Relaxed surfaces of CdGe3AlSi3AsS (R3m)

Miller indices refer to the conventional cell with roughly a = 4.0 Å, c = 49.4 Å. A slab's termination, or an adsorbate's site, needn't be the most stable one. Unless it was free, the lattice is the bulk crystal's, which may come from another functional.

A (11-20) slab (6 Al, 6 As, 6 Cd, 18 Ge, 6 S and 18 Si atoms), relaxed in r2SCAN:
60
Lattice="6.8618 0 0 2.2873 16.4841 0 0 0 24.2841" pbc="T T F"
S 4.575 1.353 6.891
As 2.154 4.388 6.868
Si 6.732 7.508 6.965
Si 4.492 10.68 7.064
Si 2.294 13.85 7.089
Cd 8.924 16.357 7.491
Al 4.247 3.397 7.557
Ge 1.979 6.655 7.676
Ge 6.577 9.774 7.761
Ge 4.362 12.963 7.796
Cd 3.522 0.133 8.957
Al 1.213 3.553 8.996
S 1.22 1.314 9.099
Ge 5.806 6.812 9.116
As 5.765 4.349 9.179
Si 3.52 7.565 9.215
Ge 3.506 9.964 9.177
Si 8.115 10.788 9.227
Ge 8.134 13.171 9.182
Si 5.895 14.078 9.202
S 4.647 1.283 11.086
As 2.312 4.325 11.081
Si 6.925 7.551 11.128
Si 4.657 10.783 11.134
Si 2.402 14.021 11.147
Cd 0.118 0.09 11.169
Al 4.624 3.51 11.19
Ge 2.345 6.778 11.179
Ge 6.926 9.963 11.18
Ge 4.676 13.206 11.156
Cd 3.549 0.09 13.115
Al 1.194 3.51 13.094
Ge 5.776 6.778 13.105
Ge 3.495 9.963 13.104
Si 8.088 10.783 13.15
Ge 8.106 13.206 13.128
Si 5.833 14.021 13.137
S 1.216 1.283 13.198
As 5.743 4.325 13.203
Si 3.494 7.551 13.156
As 2.334 4.349 15.105
Si 6.95 7.565 15.069
Ge 6.937 9.964 15.107
Si 4.684 10.788 15.057
Ge 4.703 13.171 15.102
Si 2.464 14.078 15.082
S 4.651 1.314 15.185
Ge 2.375 6.812 15.168
Cd 0.091 0.133 15.327
Al 4.644 3.553 15.289
Ge 3.147 9.774 16.523
Ge 7.793 12.963 16.488
Ge 5.409 6.655 16.608
Al 0.816 3.397 16.727
Cd 5.493 16.357 16.793
Si 7.923 10.68 17.22
Si 5.725 13.85 17.195
Si 3.301 7.508 17.319
S 1.144 1.353 17.393
As 5.585 4.388 17.416

A (0001) slab (1 Al, 1 As, 1 Cd, 3 Ge, 1 S and 3 Si atoms), relaxed in r2SCAN with the first 3 atoms held:
10
Lattice="3.9617 0 0 -1.9808 3.4309 0 0 0 28.4081" pbc="T T F"
Ge 0 2.287 13.556
Si 0 0 14.352
Cd 0 0 16.894
Ge 0 0 7.226
Si 1.981 1.144 7.888
Ge 1.981 1.144 10.364
Si 0 2.287 11.122
S 1.981 1.144 18.019
Al 1.981 1.144 20.31
As 0 2.287 21.309

A (0001) slab (1 Al, 1 As, 1 Cd, 3 Ge, 1 S and 3 Si atoms), relaxed in r2SCAN with the first 3 atoms held:
10
Lattice="3.9617 0 0 -1.9808 3.4309 0 0 0 28.4081" pbc="T T F"
Ge 0 2.287 13.556
Si 0 0 14.352
Cd 0 0 16.894
Ge 0 0 7.219
Si 1.981 1.144 7.884
Ge 1.981 1.144 10.359
Si 0 2.287 11.122
S 1.981 1.144 18.016
Al 1.981 1.144 20.32
As 0 2.287 21.17

A (01-15) slab (4 Al, 4 As, 4 Cd, 12 Ge, 4 S and 12 Si atoms), relaxed in r2SCAN with the first 20 atoms held:
40
Lattice="3.9617 0 0 1.9808 17.4478 0 0 0 24.9984" pbc="T T F"
Si 1.981 8.304 10.431
Si 1.981 1.516 10.498
Si 3.962 4.907 10.463
As 1.981 15.541 10.521
S 3.962 12.264 10.594
Ge 3.962 0.413 11.326
Ge 1.981 3.789 11.286
Ge 3.962 7.178 11.251
Cd 1.981 10.705 11.264
Al 3.962 14.365 11.323
Si 3.962 0.391 13.739
Si 1.981 3.783 13.705
Si 3.962 7.18 13.673
S 1.981 11.139 13.836
As 3.962 14.416 13.762
Ge 3.962 2.665 14.528
Ge 1.981 6.054 14.493
Cd 3.962 9.581 14.506
Al 1.981 13.241 14.565
Ge 3.962 16.737 14.567
Si 1.981 5.914 7.01
As 3.962 16.612 7.001
S 1.981 13.441 7.156
Si 3.962 2.622 7.803
Si 3.962 9.488 7.847
Ge 1.981 8.13 7.95
Cd 3.962 12.113 7.943
Ge 1.981 1.321 8.04
Ge 3.962 4.97 8.021
Al 1.981 15.537 7.979
Si 1.981 5.865 16.913
Si 3.962 2.83 16.994
Si 3.962 16.625 16.982
As 1.981 13.462 17.078
Ge 1.981 1.533 17.209
S 3.962 10.003 17.281
Al 3.962 12.171 17.336
Cd 1.981 8.32 17.362
Ge 3.962 5.006 18.024
Ge 1.981 15.797 18.184

A (0 1 -1 11) slab (4 Al, 4 As, 4 Cd, 12 Ge, 4 S and 12 Si atoms), relaxed in r2SCAN with the first 15 atoms held:
40
Lattice="3.9617 0 0 1.9808 20.736 0 0 0 25.0482" pbc="T T F"
S 1.981 16.185 10.642
Cd 3.962 14.495 10.791
Si 3.962 7.156 10.945
Ge 1.981 5.837 11.377
As 3.962 19.321 11.597
Si 1.981 10.393 11.977
Al 1.981 17.953 11.992
Ge 3.962 9.067 12.403
Si 3.962 1.843 12.645
Ge 1.981 0.537 13.087
S 3.962 14.103 13.37
Cd 1.981 12.414 13.519
Si 1.981 5.075 13.673
Ge 3.962 3.756 14.105
As 1.981 17.239 14.324
Si 3.962 5.92 6.951
S 3.962 18.617 7.637
Ge 1.981 5.106 8.011
Si 1.981 9.057 8.092
Ge 3.962 7.775 8.543
As 3.962 0.86 8.635
Cd 1.981 17.563 8.571
Al 3.962 20.32 9.23
Ge 1.981 10.921 9.574
Si 3.962 12.212 9.716
Si 1.981 3.852 10.007
Ge 3.962 2.548 10.35
Si 3.962 8.298 14.69
Al 3.962 15.901 14.815
Ge 1.981 7.02 15.124
Si 3.962 20.335 15.339
Cd 3.962 10.496 15.878
Ge 1.981 19.084 16.042
S 1.981 12.014 16.287
Ge 1.981 1.68 16.475
Si 3.962 3.028 16.464
Al 1.981 14.157 16.92
Si 1.981 5.611 17.025
As 3.962 15.433 17.244
Ge 3.962 4.813 18.128

A (10-14) slab (8 Al, 8 As, 8 Cd, 24 Ge, 8 S and 24 Si atoms), relaxed in r2SCAN with the first 32 atoms held:
80
Lattice="7.9233 0 0 0 17.1071 0 0 0 27.0034" pbc="T T F"
As 1.981 2.642 11.153
As 5.942 2.642 11.153
Cd 0 15.276 11.207
Cd 3.962 15.276 11.207
Ge 1.981 8.681 11.851
Ge 5.942 8.681 11.851
Si 0 12.827 11.887
Si 3.962 12.827 11.887
Al 0 2.131 12.481
Al 3.962 2.131 12.481
Si 1.981 6.363 12.494
Si 5.942 6.363 12.494
S 0 17.095 13.076
S 3.962 17.095 13.076
Ge 1.981 12.367 13.201
Ge 5.942 12.367 13.201
Ge 0 5.926 13.802
Ge 3.962 5.926 13.802
Si 1.981 10.051 13.844
Si 5.942 10.051 13.844
As 0 3.56 14.459
As 3.962 3.56 14.459
Cd 1.981 16.194 14.513
Cd 5.942 16.194 14.513
Ge 0 9.599 15.157
Ge 3.962 9.599 15.157
Si 1.981 13.745 15.193
Si 5.942 13.745 15.193
Al 1.981 3.049 15.787
Al 5.942 3.049 15.787
Si 0 7.28 15.8
Si 3.962 7.28 15.8
Ge 7.336 3.997 7.079
Si 1.97 9.106 7.276
As 7.916 1.596 7.545
As 4.006 1.638 7.664
Ge 4.939 3.791 7.795
Si 5.974 8.989 8.044
Cd 5.96 13.861 8.318
Cd 1.97 13.88 8.403
Ge 0.135 7.891 8.487
Ge 3.854 7.957 8.473
Si 1.978 11.296 8.592
Si 5.948 11.315 8.698
Al 6.043 1.205 9.003
Al 1.931 1.349 8.981
Si 7.869 5.447 9.028
Si 3.972 5.56 9.129
S 5.943 16.021 9.619
S 1.988 16.124 9.594
Ge 0.039 11.338 10.031
Ge 3.926 11.345 10.024
Ge 1.942 5.041 10.417
Ge 5.973 5.078 10.497
Si 7.915 9.05 10.6
Si 3.969 9.061 10.61
Ge 0.005 13.216 16.443
Ge 3.974 13.286 16.411
S 1.971 0.886 16.457
S 5.931 0.886 16.459
Si 7.907 10.928 17.138
Si 3.96 11.008 17.07
Ge 2.018 7.049 17.2
Ge 5.913 6.97 17.157
As 1.981 4.572 17.825
As 5.926 4.539 17.854
Cd 3.932 17.101 18.138
Cd 7.914 17.089 18.131
Ge 2.003 10.781 18.43
Si 4.926 8.807 18.543
Si 7.788 14.447 18.548
Si 4.045 14.465 18.549
Ge 5.938 10.953 18.551
Al 0.012 3.499 18.787
Al 3.932 3.483 18.799
Ge 1.961 13.345 19.046
Si 2.675 8.475 19.173
Ge 5.902 13.324 19.738
S 0.002 1.748 19.939
S 3.958 1.739 19.961

A (01-18) slab (4 Al, 4 As, 4 Cd, 12 Ge, 4 S and 12 Si atoms), relaxed in r2SCAN with the first 14 atoms held:
40
Lattice="3.9617 0 0 0 18.8529 0 0 0 26.2805" pbc="T T F"
Si 1.981 18.816 11.305
Ge 1.981 14.241 11.382
Si 0 3.315 11.858
Ge 0 17.573 11.923
Ge 1.981 2.064 12.471
S 1.981 7.187 12.699
Cd 0 5.537 13.091
As 0 10.428 13.19
Al 1.981 9.132 13.778
Si 1.981 13.804 13.755
Si 0 17.151 14.305
Ge 0 12.576 14.382
Si 1.981 1.65 14.857
Ge 1.981 15.908 14.923
As 0 13.847 6.861
Si 1.981 17.036 7.471
Al 1.981 13.13 8
Ge 0 15.908 8.306
Si 0 1.455 8.727
Ge 1.981 0.166 8.853
Ge 0 3.697 9.416
Si 1.981 4.99 9.372
S 0 8.947 9.441
Cd 1.981 7.48 10.059
As 1.981 12.083 10.196
Al 0 10.747 10.733
Si 0 15.461 10.711
Ge 0 0.399 15.373
S 0 5.346 15.708
Al 0 7.443 16.255
As 1.981 8.782 16.255
Cd 1.981 3.707 16.389
Si 0 12.062 16.752
Si 1.981 15.142 17.312
Ge 1.981 10.952 17.612
Ge 1.981 17.44 17.798
Si 0 18.765 17.771
Ge 0 14.051 18.114
Cd 0 2.26 18.781
S 1.981 3.748 18.905

A (10-11) slab (3 Al, 3 As, 3 Cd, 9 Ge, 3 S and 9 Si atoms), relaxed in r2SCAN with the first 12 atoms held:
30
Lattice="3.9617 0 0 -1.9808 16.5238 0 0 0 24.4815" pbc="T T F"
Ge 1.981 10.175 10.446
Si 1.981 7.775 10.613
Cd 1.981 0.242 11.135
Si 0 14.23 11.311
Ge 0 7.085 11.807
As 0 4.635 11.977
Ge 1.981 13.516 12.507
Si 1.981 11.118 12.673
Al 1.981 3.869 13.176
S 1.981 1.65 13.33
Ge 0 10.412 13.869
Si 0 8.012 14.035
Si 1.981 13.72 7.76
Si 0 8.463 7.923
As 1.981 4.649 8.181
Ge 1.981 7.113 8.317
Cd 1.981 16.128 8.459
Ge 0 13.079 8.991
Si 0 10.591 9.184
Al 0 3.996 9.53
S 0 1.651 9.856
Cd 0 0.511 14.849
Si 1.981 14.32 14.841
Ge 1.981 7.65 15.337
As 1.981 5.067 15.496
Ge 0 13.086 15.563
Al 0 3.848 16.219
Si 0 10.79 16.279
S 0 1.873 16.95
Ge 1.981 9.592 17.186

A (11-23) slab (6 Al, 6 As, 6 Cd, 18 Ge, 6 S and 18 Si atoms), relaxed in r2SCAN with the first 24 atoms held:
60
Lattice="6.8618 0 0 -1.1436 16.6027 0 0 0 25.8933" pbc="T T F"
Ge 3.431 9.181 10.743
Si 1.144 9.962 10.837
Ge 1.144 12.349 11.123
Si 5.718 13.138 11.218
Cd 5.718 15.662 11.521
S 4.575 0.303 11.671
Al 4.575 2.511 11.936
As 2.287 3.353 12.037
Ge 2.287 5.791 12.33
Si 0 6.556 12.422
Ge 0 8.945 12.709
Si 4.575 9.726 12.803
Ge 4.575 12.112 13.09
Si 2.287 12.902 13.185
Cd 2.287 15.425 13.488
S 1.144 0.067 13.638
Al 1.144 2.275 13.903
As 5.718 3.116 14.004
Ge 5.718 5.555 14.297
Si 3.431 6.32 14.389
Ge 3.431 8.709 14.676
Si 1.144 9.489 14.77
Ge 1.144 11.876 15.057
Si 5.718 12.666 15.152
Ge 1.08 11.852 7.383
S 4.617 0.717 7.549
As 2.191 3.82 7.802
Si -0.667 13.393 7.933
Cd 5.55 15.9 7.94
Ge 2.571 6.329 8.133
Al 4.256 2.757 8.338
Ge 0.028 9.692 8.691
Si 4.52 10.076 8.826
Si 0.509 7.32 8.882
Ge 4.448 12.404 9.227
Si 2.157 13.289 9.177
Cd 2.271 15.874 9.385
S 1.192 0.579 9.714
Al 1.247 2.855 9.819
As 5.774 3.642 10.033
Ge 5.713 6.142 10.307
Si 3.363 6.805 10.403
Cd 5.669 15.225 15.564
S 3.311 16.321 15.79
Al 4.583 1.997 15.982
As 2.288 2.885 15.997
Ge 2.338 5.349 16.323
Si 0.058 6.153 16.378
Ge 4.309 11.532 16.63
Ge 0.137 8.566 16.701
Si 4.697 9.231 16.726
Si 2.098 11.994 17.298
Cd 1.839 14.633 17.299
Al 0.747 1.735 17.457
Ge 5.322 5.078 17.759
S -0.166 16.183 17.823
Ge 3.023 8.259 18.052
As 5.498 2.678 18.188
Si 1.3 9.857 18.506
Si 3.18 5.859 18.577

A (11-26) slab (6 Al, 6 As, 6 Cd, 18 Ge, 6 S and 18 Si atoms), relaxed in r2SCAN with the first 22 atoms held:
60
Lattice="6.8618 0 0 2.2873 16.9535 0 0 0 25.8003" pbc="T T F"
As 5.718 1.895 10.906
Ge 4.575 10.936 11.042
Si 2.287 11.709 11.228
Ge 5.718 4.283 11.48
Si 3.431 5.032 11.66
Cd 2.287 14.181 11.822
S 6.862 15.399 12.115
Ge 3.431 7.371 12.222
Si 1.144 8.136 12.406
Al 4.575 0.608 12.634
As 2.287 1.432 12.832
Ge 8.005 10.473 12.968
Si 5.718 11.246 13.154
Ge 2.287 3.82 13.406
Si 6.862 4.569 13.586
Cd 5.718 13.718 13.748
S 3.431 14.936 14.04
Ge 6.862 6.908 14.148
Si 4.575 7.673 14.332
Al 1.144 0.145 14.56
As 5.718 0.969 14.758
Ge 4.575 10.01 14.894
Ge 4.49 11.054 7.288
Ge 5.454 4.334 7.918
Si 2.731 12.507 8.001
S 6.939 16.599 8.019
Ge 3.619 8.501 8.249
Si 3.844 5.987 8.254
Cd 2.036 15.04 8.263
As 2.123 2.433 8.652
Al 4.48 1.834 8.799
Si 1.456 9.029 9.071
Ge 7.865 11.338 9.145
Si 5.564 12.211 9.254
Ge 2.254 4.724 9.544
Si 6.788 5.391 9.632
Cd 5.787 14.854 9.668
S 3.49 15.93 10.185
Ge 6.785 7.709 10.307
Si 4.554 8.616 10.497
Al 1.227 1.236 10.586
Si 2.302 10.892 15.111
Ge 5.652 3.354 15.297
Si 3.356 4.071 15.59
Cd 2.204 13.397 15.883
Ge 3.549 6.449 16.102
S 6.768 14.509 16.211
Si 1.206 7.073 16.297
Ge 7.719 9.439 16.353
As 2.39 0.639 16.647
Al 6.967 16.803 16.683
Si 5.536 9.921 17.132
Si 6.878 3.189 17.357
Cd 5.263 12.637 17.428
Ge 2.452 2.978 17.605
Ge 6.388 5.826 17.562
Si 4.733 7.524 18.032
Al 3.096 16.416 17.987
S 3.249 14.197 18.166
As 5.898 1.054 18.554

A (0 1 -1 20) slab (6 Al, 6 As, 6 Cd, 18 Ge, 6 S and 18 Si atoms), relaxed in r2SCAN with the first 20 atoms held:
60
Lattice="3.9617 0 0 0 28.1937 0 0 0 24.8134" pbc="T T F"
Ge 1.981 20.471 11.225
Si 0 21.863 11.202
Ge 1.981 14.894 11.312
Si 0 16.282 11.281
Cd 1.981 26.133 11.258
Al 1.981 3.683 11.404
As 0 5.107 11.423
Ge 1.981 9.326 11.409
Si 0 10.704 11.366
S 0 27.793 11.606
Ge 0 17.687 13.231
Si 1.981 19.08 13.208
Ge 0 12.111 13.318
Si 1.981 13.498 13.287
Cd 0 23.349 13.264
Al 0 0.9 13.41
As 1.981 2.323 13.429
Ge 0 6.543 13.415
Si 1.981 7.921 13.372
S 1.981 25.01 13.611
Si 0 27.567 6.964
As 0 11.013 7.132
Si 0 21.924 7.095
Ge 1.981 14.592 7.188
S 0 5.495 7.371
Ge 1.981 26.438 7.743
Al 1.981 9.85 7.824
Ge 1.981 20.785 7.76
Cd 1.981 4.103 7.889
Si 0 15.74 7.933
Cd 0 0.589 9.203
Ge 0 23.224 9.193
Si 1.981 24.594 9.217
Ge 0 17.668 9.275
Si 1.981 18.994 9.289
Al 0 6.547 9.393
As 1.981 7.962 9.366
Ge 0 12.098 9.4
Si 1.981 13.491 9.354
S 1.981 2.354 9.583
Ge 1.981 15.012 15.202
Si 0 16.354 15.239
Ge 1.981 9.38 15.296
Si 0 10.758 15.314
Si 0 5.163 15.409
Cd 1.981 20.394 15.446
As 0 27.681 15.429
Ge 1.981 3.758 15.463
S 0 22.104 15.539
Al 1.981 26.214 15.543
Si 1.981 13.112 16.6
Si 1.981 7.453 16.677
Ge 0 1.435 16.868
Al 0 23.82 16.916
Cd 0 18.124 17.073
Ge 0 11.998 17.402
Ge 0 6.37 17.518
Si 1.981 2.561 17.607
As 1.981 24.981 17.644
S 1.981 19.428 17.781

A (10-17) slab (8 Al, 8 As, 8 Cd, 24 Ge, 8 S and 24 Si atoms), relaxed in r2SCAN with the first 30 atoms held:
80
Lattice="7.9233 0 0 -1.9808 18.3252 0 0 0 26.7248" pbc="T T F"
Ge 1.981 9.601 11.429
Ge 5.942 9.601 11.429
Si 0 17.542 11.386
Si 3.962 17.542 11.386
S 1.981 3.629 11.786
S 5.942 3.629 11.786
Ge 1.981 13.457 12.099
Ge 5.942 13.457 12.099
As 1.981 7.391 12.502
As 5.942 7.391 12.502
Ge 1.981 17.326 12.763
Ge 5.942 17.326 12.763
Si 1.981 11.293 13.15
Si 5.942 11.293 13.15
Cd 0 3.002 13.362
Cd 3.962 3.002 13.362
Si 1.981 15.164 13.813
Si 5.942 15.164 13.813
Al 0 7.129 13.901
Al 3.962 7.129 13.901
Si 0 0.715 14.473
Si 3.962 0.715 14.473
Ge 0 11.099 14.515
Ge 3.962 11.099 14.515
S 0 5.128 14.873
S 3.962 5.128 14.873
Ge 0 14.956 15.185
Ge 3.962 14.956 15.185
As 0 8.89 15.588
As 3.962 8.89 15.588
Si 5.944 12.863 7.567
Cd -1.906 17.727 7.686
Ge 0.545 8.12 8.118
Al 0.758 3.918 8.238
Ge 3.315 8.142 8.187
Al 3.276 3.931 8.332
Si 5.946 15.267 8.4
S -0.091 1.85 8.473
S 4.017 1.895 8.498
Si 1.975 12.83 8.475
Si 1.979 15.113 8.765
Ge -0.162 11.944 9.008
Ge 4.119 11.964 9.011
As -0.041 5.928 9.316
As 3.983 5.989 9.349
Ge -0.057 15.752 9.79
Ge 4.018 15.759 9.78
Si 0.014 9.678 9.995
Si 3.952 9.707 10
Cd 2.058 1.469 10.2
Cd 5.865 1.52 10.268
Al 1.964 5.661 10.765
Al 5.942 5.652 10.779
Si 0.026 13.577 10.787
Si 3.94 13.589 10.79
Ge 5.923 0.449 15.841
Ge 1.99 0.542 15.786
Si 3.946 12.845 16.232
Si 0.003 12.73 16.258
Cd 1.899 4.688 16.532
Cd 6.022 4.671 16.538
Si -0.057 16.738 16.834
Si 4.029 16.627 16.936
Al 2.054 8.726 17.104
Al 5.882 8.751 17.099
Si 1.907 2.232 17.501
Si 6.103 2.181 17.513
Ge 2.015 12.488 17.629
Ge 5.888 12.581 17.602
Ge 1.92 16.057 17.956
S 1.833 6.723 18.128
S 6.096 6.744 18.117
Ge 5.974 16.865 18.404
Ge 4.018 2.87 18.465
Si -1.067 14.626 18.613
Cd 3.973 5.582 18.758
As 2.721 10.449 18.825
As 5.273 10.507 18.829
Ge 0.068 1.457 19.027
Si 1.198 14.234 19.186

A (10-17) slab (8 Al, 8 As, 8 Cd, 24 Ge, 8 S and 24 Si atoms), relaxed in r2SCAN with the first 30 atoms held:
80
Lattice="7.9233 0 0 -1.9808 18.3252 0 0 0 26.7248" pbc="T T F"
Ge 1.981 9.601 11.429
Ge 5.942 9.601 11.429
Si 0 17.542 11.386
Si 3.962 17.542 11.386
S 1.981 3.629 11.786
S 5.942 3.629 11.786
Ge 1.981 13.457 12.099
Ge 5.942 13.457 12.099
As 1.981 7.391 12.502
As 5.942 7.391 12.502
Ge 1.981 17.326 12.763
Ge 5.942 17.326 12.763
Si 1.981 11.293 13.15
Si 5.942 11.293 13.15
Cd 0 3.002 13.362
Cd 3.962 3.002 13.362
Si 1.981 15.164 13.813
Si 5.942 15.164 13.813
Al 0 7.129 13.901
Al 3.962 7.129 13.901
Si 0 0.715 14.473
Si 3.962 0.715 14.473
Ge 0 11.099 14.515
Ge 3.962 11.099 14.515
S 0 5.128 14.873
S 3.962 5.128 14.873
Ge 0 14.956 15.185
Ge 3.962 14.956 15.185
As 0 8.89 15.588
As 3.962 8.89 15.588
Si 5.945 12.888 7.557
Cd -1.906 17.729 7.653
Ge 0.501 8.129 8.095
Al 0.743 3.92 8.241
Al 3.26 3.937 8.328
Ge 3.248 8.149 8.273
Si 5.945 15.287 8.412
S -0.093 1.856 8.474
S 4.016 1.911 8.496
Si 1.969 12.886 8.49
Si 1.977 15.174 8.658
Ge -0.163 11.967 9.004
Ge 4.116 11.998 9.001
As -0.046 5.934 9.318
As 3.977 5.994 9.357
Ge -0.041 15.747 9.786
Ge 4.001 15.756 9.775
Si 0.015 9.696 9.988
Si 3.957 9.753 10.008
Cd 2.054 1.463 10.191
Cd 5.862 1.516 10.265
Al 1.952 5.659 10.771
Al 5.943 5.652 10.784
Si 0.018 13.587 10.794
Si 3.948 13.601 10.799
Ge 5.923 0.447 15.842
Ge 1.99 0.541 15.788
Si 3.947 12.845 16.233
Si 0.007 12.731 16.259
Cd 1.9 4.699 16.532
Cd 6.022 4.684 16.539
Si -0.056 16.736 16.837
Si 4.029 16.625 16.939
Al 2.054 8.726 17.104
Al 5.882 8.751 17.098
Si 1.913 2.238 17.495
Si 6.093 2.192 17.505
Ge 2.018 12.485 17.633
Ge 5.889 12.574 17.602
Ge 1.921 16.067 17.965
S 1.831 6.725 18.134
S 6.098 6.747 18.122
Ge 5.975 16.854 18.404
Ge 4.014 2.874 18.472
Si -1.064 14.617 18.612
Cd 3.972 5.586 18.758
As 2.723 10.446 18.829
As 5.273 10.503 18.832
Ge 0.063 1.465 18.987
Si 1.2 14.235 19.181

A (1 0 -1 10) slab (4 Al, 4 As, 4 Cd, 12 Ge, 4 S and 12 Si atoms), relaxed in r2SCAN with the first 15 atoms held:
40
Lattice="3.9617 0 0 0 20.0628 0 0 0 25.5274" pbc="T T F"
Al 0 12.493 11.432
Ge 0 16.511 11.428
Ge 0 0.362 11.496
Cd 0 8.332 11.534
Ge 0 4.287 11.557
S 0 10.665 12.7
As 0 14.493 12.828
Si 0 2.312 12.927
Si 0 18.448 12.868
Si 0 6.244 12.983
Ge 1.981 18.467 14.247
Ge 1.981 2.317 14.315
Al 1.981 14.449 14.25
Ge 1.981 6.242 14.376
Cd 1.981 10.288 14.353
As 0 11.355 6.988
Si 0 19.004 7.287
Si 0 13.703 7.367
Si 0 1.15 7.972
Al 1.981 10.848 8.348
Ge 1.981 14.421 8.58
Ge 1.981 18.5 8.646
Ge 1.981 2.224 8.716
Cd 1.981 6.508 9.181
S 1.981 8.884 9.684
Si 1.981 16.444 9.966
Si 1.981 4.196 10.139
As 1.981 12.512 10.12
Si 1.981 0.253 10.193
S 1.981 12.581 15.453
Si 1.981 0.389 15.744
Si 1.981 4.227 15.809
As 1.981 16.423 15.784
Si 1.981 8.207 15.862
Ge 0 3.182 16.669
Ge 0 9.246 16.693
Al 0 15.567 16.938
Cd 0 12.026 17.08
Ge 0 0.71 17.205
S 0 14.115 18.478
